Relaxed point defects in Cu2SiTe3 (Cmc21)

Each is one defect in a periodic cell, named by the atoms that it adds and removes. Nearby atoms may have rearranged, and its site needn't be the most stable one. Unless it was free, the lattice is the bulk crystal's, which may come from another functional.

One interstitial H atom (Cu16HSi8Te24, charge +1), loosely relaxed in r2SCAN:
49
Lattice="0 -7.2303 6.9032 0 -7.2303 -6.9032 12.5038 0 0" pbc="T T T"
Te 0.003 -8.456 -4.369
Te 6.259 -4.787 -4.397
Te 1.81 -4.676 -4.397
Te 4.16 -8.516 -4.326
Te 8.34 -8.459 -4.315
Te 10.328 -4.81 -4.318
H 3.013 -5.751 -3.652
Si 6.27 -9.646 -3.549
Si 12.328 -6.054 -3.516
Cu 2.059 -9.676 -3.414
Cu 10.445 -9.633 -3.404
Cu 8.26 -6.058 -3.423
Cu 4.572 -6.276 -3.247
Te 4.139 -13.212 -0.852
Te 8.334 -13.213 -0.86
Te 12.48 -13.21 -0.927
Te 2.083 -9.569 -0.861
Te 6.248 -9.598 -0.914
Te 10.391 -9.589 -0.85
Te 8.341 -5.972 -0.866
Te 12.484 -5.978 -0.896
Te 6.243 -2.36 -0.906
Te 10.388 -2.361 -0.855
Te 4.165 -5.982 -0.792
Te 2.081 -2.349 -0.84
Si 6.241 -12.044 -0.131
Si 12.478 -8.429 -0.099
Si 6.269 -4.792 -0.088
Si 12.474 -1.19 -0.119
Cu 2.063 -11.995 -0.023
Cu 10.429 -12.001 0.02
Cu 4.195 -8.408 0.041
Cu 8.303 -8.384 0.025
Cu 2.048 -4.769 0.014
Cu 10.435 -4.763 0.041
Cu 4.186 -1.157 0.023
Cu 8.302 -1.161 0.034
Te 12.456 -8.433 2.548
Te 4.146 -8.447 2.594
Te 8.311 -8.43 2.58
Te 2.071 -4.845 2.576
Te 6.244 -4.847 2.551
Te 10.382 -4.812 2.6
Si 12.468 -5.982 3.336
Si 6.237 -9.595 3.359
Cu 2.045 -9.561 3.523
Cu 10.381 -9.631 3.495
Cu 4.169 -6.038 3.484
Cu 8.307 -6.036 3.494

One interstitial H atom (Cu16HSi8Te24, charge -1), loosely relaxed in r2SCAN:
49
Lattice="0 -7.2303 6.9032 0 -7.2303 -6.9032 12.5038 0 0" pbc="T T T"
Te 12.5 -8.38 -4.381
Te 6.247 -4.837 -4.382
Te 4.166 -8.424 -4.315
Te 8.334 -8.436 -4.32
Te 2.099 -4.828 -4.349
Te 10.396 -4.813 -4.341
Si 6.247 -9.615 -3.583
Cu 2.049 -9.635 -3.49
Cu 10.454 -9.638 -3.487
Si 12.495 -5.927 -3.484
Cu 4.181 -6.013 -3.402
Cu 8.318 -6.018 -3.412
Te 12.5 -6.18 -0.962
Te 4.188 -13.278 -0.893
Te 8.302 -13.284 -0.901
Te 12.496 -13.168 -0.897
Te 2.183 -9.633 -0.944
Te 6.252 -9.61 -0.933
Te 10.32 -9.641 -0.942
Te 4.118 -5.97 -0.851
Te 8.384 -5.963 -0.861
Te 6.249 -2.405 -0.928
Te 2.086 -2.369 -0.845
Te 10.414 -2.368 -0.84
Si 6.247 -12.07 -0.136
Si 6.249 -4.848 -0.145
Si 12.501 -1.174 -0.109
Cu 2.141 -12.026 -0.02
Cu 10.342 -12.027 -0.02
Cu 4.208 -8.382 0.024
Cu 8.302 -8.378 0.008
Cu 1.938 -4.806 -0.024
Cu 10.568 -4.798 -0.016
Cu 4.2 -1.206 0.04
Cu 8.302 -1.209 0.041
Si 0 -9.239 0.221
H 12.499 -10.535 1.013
Te 2.092 -4.824 2.54
Te 6.246 -4.831 2.509
Te 10.411 -4.827 2.547
Te 4.146 -8.467 2.581
Te 8.35 -8.46 2.565
Te 0.002 -8.39 2.673
Si 6.251 -9.62 3.319
Cu 4.181 -6.051 3.448
Cu 8.317 -6.041 3.44
Si 0.001 -5.938 3.366
Cu 2.057 -9.67 3.504
Cu 10.442 -9.652 3.508

One interstitial H atom (Cu16HSi8Te24, atomic moments summing to 0.7 μB), relaxed in r2SCAN:
49
Lattice="0 -7.2303 6.9032 0 -7.2303 -6.9032 12.5038 0 0" pbc="T T T"
Te 12.496 -8.475 -4.38
Te 4.193 -8.514 -4.298
Te 8.358 -8.491 -4.313
Te 6.273 -4.855 -4.345
Te 10.417 -4.889 -4.322
Te 2.175 -4.93 -4.194
Cu 2.059 -9.703 -3.479
Si 6.283 -9.668 -3.541
Si 0.008 -6.039 -3.539
Cu 10.451 -9.701 -3.427
Cu 4.282 -6.143 -3.374
Cu 8.325 -6.087 -3.413
Te 12.483 -13.254 -0.965
Te 2.205 -9.463 -0.954
Te 8.305 -13.222 -0.853
Te 6.288 -9.609 -0.894
Te 10.424 -9.601 -0.874
Te 8.341 -5.973 -0.857
Te 12.502 -6.014 -0.897
Te 10.399 -2.395 -0.857
Te 6.224 -2.345 -0.886
Te 4.035 -13.11 -0.77
Te 4.185 -5.967 -0.832
Te 2.106 -2.367 -0.842
Si 6.219 -12.049 -0.084
Si 0.036 -8.479 -0.11
Si 6.262 -4.797 -0.077
Si 12.492 -1.224 -0.123
Cu 10.444 -12.007 0.016
Cu 8.34 -8.383 0.032
Cu 2.065 -4.78 0.023
Cu 10.445 -4.796 0.046
Cu 8.308 -1.172 0.029
Cu 4.288 -8.347 0.09
Cu 4.168 -1.091 0.054
Cu 1.845 -11.749 0.186
H 0.53 -11.017 0.672
Te 0.032 -8.561 2.517
Te 4.184 -8.469 2.64
Te 8.363 -8.49 2.592
Te 2.09 -4.897 2.575
Te 6.24 -4.877 2.572
Te 10.405 -4.891 2.597
Si 12.498 -6.093 3.303
Si 6.275 -9.642 3.375
Cu 2.11 -9.724 3.508
Cu 10.448 -9.716 3.486
Cu 8.307 -6.087 3.496
Cu 4.169 -6.064 3.572
